Relaxed structures: Fm-3m TiN(100) on P4/nmm BaHBr(001)

9 cells of TiN(100) on 4 of BaHBr(001), with [01-1] along [100]; the film is strained by +0.6% and +0.6% in the plane and +0.0% along its normal. The learned potential PET-MAD placed the film on the substrate, for up to three pairs of terminations. DFT then relaxed up to 6 Å on each side of the interface, with the rest of the substrate held and the rest of the film rigid, and the same atoms of each slab alone.

The interface (24 Ba, 24 Br, 24 H, 54 N and 54 Ti atoms), relaxed in r2SCAN+rVV10:
180
Lattice="9.0355 0 0 0 9.0355 0 0 0 48" pbc="T T F"
Br 2.258 0.002 7.407
Br 6.776 0.002 7.407
Br 2.258 4.52 7.407
Br 6.776 4.52 7.407
Ba 0 2.261 8.58
Ba 4.518 2.261 8.58
Ba 0 6.779 8.58
Ba 4.518 6.779 8.58
H 0 0 9.991
H 4.518 0 9.991
H 2.254 2.257 9.992
H 6.771 2.257 9.992
H 0 4.518 9.991
H 4.518 4.518 9.991
H 2.254 6.775 9.992
H 6.771 6.775 9.992
Ba 2.254 0.003 11.409
Ba 6.772 0.003 11.409
Ba 2.254 4.521 11.409
Ba 6.772 4.521 11.409
Br 0 2.259 12.495
Br 4.518 2.259 12.495
Br 0 6.777 12.495
Br 4.518 6.777 12.495
Br 2.259 0 14.785
Br 6.777 0 14.785
Br 2.259 4.518 14.785
Br 6.777 4.518 14.785
Ba 0 2.259 15.882
Ba 4.518 2.259 15.882
Ba 0 6.777 15.882
Ba 4.518 6.777 15.882
H 0 0 17.309
H 4.518 0 17.309
H 2.259 2.259 17.309
H 6.777 2.259 17.309
H 0 4.518 17.309
H 4.518 4.518 17.309
H 2.259 6.777 17.309
H 6.777 6.777 17.309
Ba 2.259 0 18.737
Ba 6.777 0 18.737
Ba 2.259 4.518 18.737
Ba 6.777 4.518 18.737
Br 0 2.259 19.833
Br 4.518 2.259 19.833
Br 0 6.777 19.833
Br 4.518 6.777 19.833
Br 2.259 0 22.124
Br 6.777 0 22.124
Br 2.259 4.518 22.124
Br 6.777 4.518 22.124
Ba 0.005 2.253 23.207
Ba 4.512 2.253 23.207
Ba 0.005 6.782 23.205
Ba 4.512 6.782 23.205
H 6.777 2.228 24.578
H 0.03 4.519 24.578
H 4.488 4.519 24.578
H 6.777 6.806 24.579
H 2.259 2.234 24.665
H 2.259 6.8 24.666
H 0.024 9.034 24.665
H 4.494 9.034 24.666
Ba 2.259 4.518 26.033
Ba 6.777 4.518 25.957
Ba 6.777 9.034 26.033
Ba 2.259 -0.001 26.093
Br 4.599 2.34 27.072
Br 8.955 2.34 27.072
Br 4.6 6.695 27.08
Br 8.954 6.695 27.08
N 6.774 4.543 29.905
N 0.765 1.518 30.036
N 3.747 1.518 30.036
N 6.774 1.517 29.967
N 0.766 4.543 29.966
N 3.747 4.543 29.966
N 0.765 7.571 30.034
N 3.747 7.571 30.034
N 6.774 7.572 29.965
Ti 5.252 3.022 30.09
Ti 8.295 3.022 30.09
Ti 5.252 6.065 30.087
Ti 8.296 6.065 30.087
Ti 2.256 0.027 30.189
Ti 5.26 0.027 30.157
Ti 8.288 0.027 30.157
Ti 2.256 3.03 30.158
Ti 2.256 6.058 30.156
N 2.256 0.026 32.126
N 5.277 0.026 32.107
N 8.271 0.026 32.107
Ti 6.773 1.556 32.149
N 2.256 3.047 32.108
N 5.273 3.043 32.084
N 8.275 3.043 32.084
Ti 0.726 4.545 32.149
Ti 3.786 4.544 32.149
Ti 6.774 4.545 32.112
N 2.256 6.041 32.107
N 5.272 6.045 32.083
N 8.275 6.045 32.083
Ti 6.774 7.531 32.148
Ti 0.741 1.542 32.179
Ti 3.772 1.542 32.179
Ti 0.74 7.546 32.178
Ti 3.772 7.546 32.178
Ti 2.257 0.026 34.225
Ti 5.265 0.026 34.208
Ti 8.284 0.026 34.208
N 6.774 1.532 34.239
Ti 2.256 3.034 34.209
Ti 5.267 3.037 34.193
Ti 8.282 3.037 34.193
N 0.751 4.544 34.239
N 3.762 4.544 34.239
N 6.774 4.544 34.226
Ti 2.257 6.053 34.208
Ti 5.267 6.051 34.193
Ti 8.282 6.051 34.193
N 6.774 7.556 34.238
N 0.75 1.533 34.253
N 3.763 1.533 34.253
N 0.75 7.555 34.252
N 3.763 7.556 34.252
N 2.258 0.026 36.301
N 5.27 0.026 36.301
N 8.282 0.026 36.301
Ti 0.75 1.533 36.33
Ti 3.762 1.533 36.33
Ti 6.774 1.533 36.33
N 2.258 3.038 36.301
N 5.27 3.038 36.301
N 8.282 3.038 36.301
Ti 0.75 4.545 36.33
Ti 3.762 4.545 36.33
Ti 6.774 4.545 36.33
N 2.258 6.05 36.301
N 5.27 6.05 36.301
N 8.282 6.05 36.301
Ti 0.75 7.556 36.33
Ti 3.762 7.556 36.33
Ti 6.774 7.556 36.33
Ti 2.257 0.025 38.406
Ti 5.269 0.025 38.406
Ti 8.281 0.025 38.406
N 0.753 1.531 38.426
N 3.765 1.531 38.426
N 6.777 1.531 38.426
Ti 2.257 3.037 38.406
Ti 5.269 3.037 38.406
Ti 8.281 3.037 38.406
N 0.753 4.543 38.426
N 3.765 4.543 38.426
N 6.777 4.543 38.426
Ti 2.257 6.049 38.406
Ti 5.269 6.049 38.406
Ti 8.281 6.049 38.406
N 0.753 7.555 38.426
N 3.765 7.555 38.426
N 6.777 7.555 38.426
Ti 0.753 1.53 40.401
Ti 3.765 1.53 40.401
Ti 6.777 1.53 40.401
Ti 0.753 4.542 40.401
Ti 3.765 4.542 40.401
Ti 6.777 4.542 40.401
Ti 0.753 7.554 40.401
Ti 3.765 7.554 40.401
Ti 6.777 7.554 40.401
N 2.261 0.027 40.577
N 5.272 0.027 40.577
N 8.284 0.027 40.577
N 2.261 3.038 40.577
N 5.272 3.038 40.577
N 8.284 3.038 40.577
N 2.261 6.05 40.577
N 5.272 6.05 40.577
N 8.284 6.05 40.577

The strained slab of Fm-3m TiN(100) alone (54 N and 54 Ti atoms), relaxed in r2SCAN+rVV10:
108
Lattice="9.0355 0 0 0 9.0355 0 0 0 24" pbc="T T F"
N 0.751 1.536 6.717
N 3.763 1.536 6.717
N 6.774 1.536 6.717
N 0.751 4.548 6.717
N 3.763 4.548 6.717
N 6.775 4.548 6.717
N 0.751 7.56 6.717
N 3.763 7.56 6.717
N 6.774 7.56 6.717
Ti 2.257 0.03 6.88
Ti 5.269 0.03 6.881
Ti 8.28 0.03 6.88
Ti 2.257 3.042 6.88
Ti 5.268 3.042 6.88
Ti 8.28 3.042 6.88
Ti 2.257 6.054 6.88
Ti 5.268 6.054 6.881
Ti 8.28 6.054 6.88
N 2.257 0.03 8.84
N 5.269 0.03 8.84
N 8.28 0.03 8.84
N 2.257 3.042 8.84
N 5.269 3.042 8.84
N 8.28 3.042 8.84
N 2.257 6.054 8.84
N 5.269 6.054 8.84
N 8.28 6.054 8.84
Ti 0.751 1.536 8.902
Ti 3.762 1.536 8.902
Ti 6.775 1.536 8.902
Ti 0.751 4.548 8.902
Ti 3.763 4.548 8.903
Ti 6.774 4.548 8.903
Ti 0.751 7.56 8.902
Ti 3.762 7.56 8.903
Ti 6.775 7.56 8.902
Ti 2.257 0.03 10.942
Ti 5.269 0.03 10.942
Ti 8.281 0.03 10.942
Ti 2.257 3.042 10.942
Ti 5.269 3.042 10.942
Ti 8.281 3.042 10.942
Ti 2.257 6.054 10.942
Ti 5.269 6.054 10.942
Ti 8.281 6.054 10.942
N 0.751 1.536 10.984
N 3.763 1.536 10.984
N 6.775 1.536 10.984
N 0.751 4.548 10.984
N 3.763 4.548 10.984
N 6.775 4.548 10.984
N 0.751 7.56 10.984
N 3.763 7.56 10.984
N 6.775 7.56 10.984
N 2.258 0.03 13.042
N 5.27 0.03 13.042
N 8.282 0.03 13.042
N 2.258 3.042 13.042
N 5.27 3.042 13.042
N 8.282 3.042 13.042
N 2.258 6.053 13.042
N 5.27 6.053 13.042
N 8.282 6.053 13.042
Ti 0.75 1.537 13.07
Ti 3.762 1.537 13.07
Ti 6.774 1.537 13.07
Ti 0.75 4.548 13.07
Ti 3.762 4.548 13.07
Ti 6.774 4.548 13.07
Ti 0.75 7.56 13.07
Ti 3.762 7.56 13.07
Ti 6.774 7.56 13.07
Ti 2.257 0.029 15.147
Ti 5.269 0.029 15.147
Ti 8.281 0.029 15.147
Ti 2.257 3.041 15.147
Ti 5.269 3.041 15.147
Ti 8.281 3.041 15.147
Ti 2.257 6.053 15.147
Ti 5.269 6.053 15.147
Ti 8.281 6.053 15.147
N 0.753 1.535 15.167
N 3.765 1.535 15.167
N 6.777 1.535 15.167
N 0.753 4.547 15.167
N 3.765 4.547 15.167
N 6.777 4.547 15.167
N 0.753 7.559 15.167
N 3.765 7.559 15.167
N 6.777 7.559 15.167
Ti 0.753 1.534 17.141
Ti 3.765 1.534 17.141
Ti 6.777 1.534 17.141
Ti 0.753 4.546 17.141
Ti 3.765 4.546 17.141
Ti 6.777 4.546 17.141
Ti 0.753 7.558 17.141
Ti 3.765 7.558 17.141
Ti 6.777 7.558 17.141
N 2.261 0.031 17.317
N 5.272 0.031 17.317
N 8.284 0.031 17.317
N 2.261 3.042 17.317
N 5.272 3.042 17.317
N 8.284 3.042 17.317
N 2.261 6.054 17.317
N 5.272 6.054 17.317
N 8.284 6.054 17.317
